Relaxed crystal structures

Mo3Zn3B (Fd-3m), relaxed in r2SCAN:
{"group": "Fd-3m", "origin": 2, "cell": {"a": 11.437}, "sites": [["Mo", "48f", 0.438, 0.125, 0.125], ["Zn", "16c", 0, 0, 0], ["Zn", "32e", 0.2103, 0.2103, 0.2103], ["B", "16d", 0.5, 0.5, 0.5]]}

Mo3Zn3C (Fd-3m), relaxed in r2SCAN:
{"group": "Fd-3m", "origin": 2, "cell": {"a": 11.314}, "sites": [["Mo", "48f", 0.4363, 0.125, 0.125], ["Zn", "16c", 0, 0, 0], ["Zn", "32e", 0.2094, 0.2094, 0.2094], ["C", "16d", 0.5, 0.5, 0.5]]}

Mo3Zn3N (Fd-3m), relaxed in PBEsol:
{"group": "Fd-3m", "origin": 2, "cell": {"a": 11.197}, "sites": [["Mo", "48f", 0.4344, 0.125, 0.125], ["Zn", "16c", 0, 0, 0], ["Zn", "32e", 0.2094, 0.2094, 0.2094], ["N", "16d", 0.5, 0.5, 0.5]]}

Mo3Zn2GaN (Fd-3m), relaxed in r2SCAN:
{"group": "Fd-3m", "origin": 2, "cell": {"a": 11.286}, "sites": [["Mo", "48f", 0.4298, 0.125, 0.125], ["Ga", "16c", 0, 0, 0], ["Zn", "32e", 0.2107, 0.2107, 0.2107], ["N", "16d", 0.5, 0.5, 0.5]]}

Mo3Zn2AlN (Fd-3m), relaxed in r2SCAN:
{"group": "Fd-3m", "origin": 2, "cell": {"a": 11.277}, "sites": [["Mo", "48f", 0.4284, 0.125, 0.125], ["Al", "16c", 0, 0, 0], ["Zn", "32e", 0.2104, 0.2104, 0.2104], ["N", "16d", 0.5, 0.5, 0.5]]}
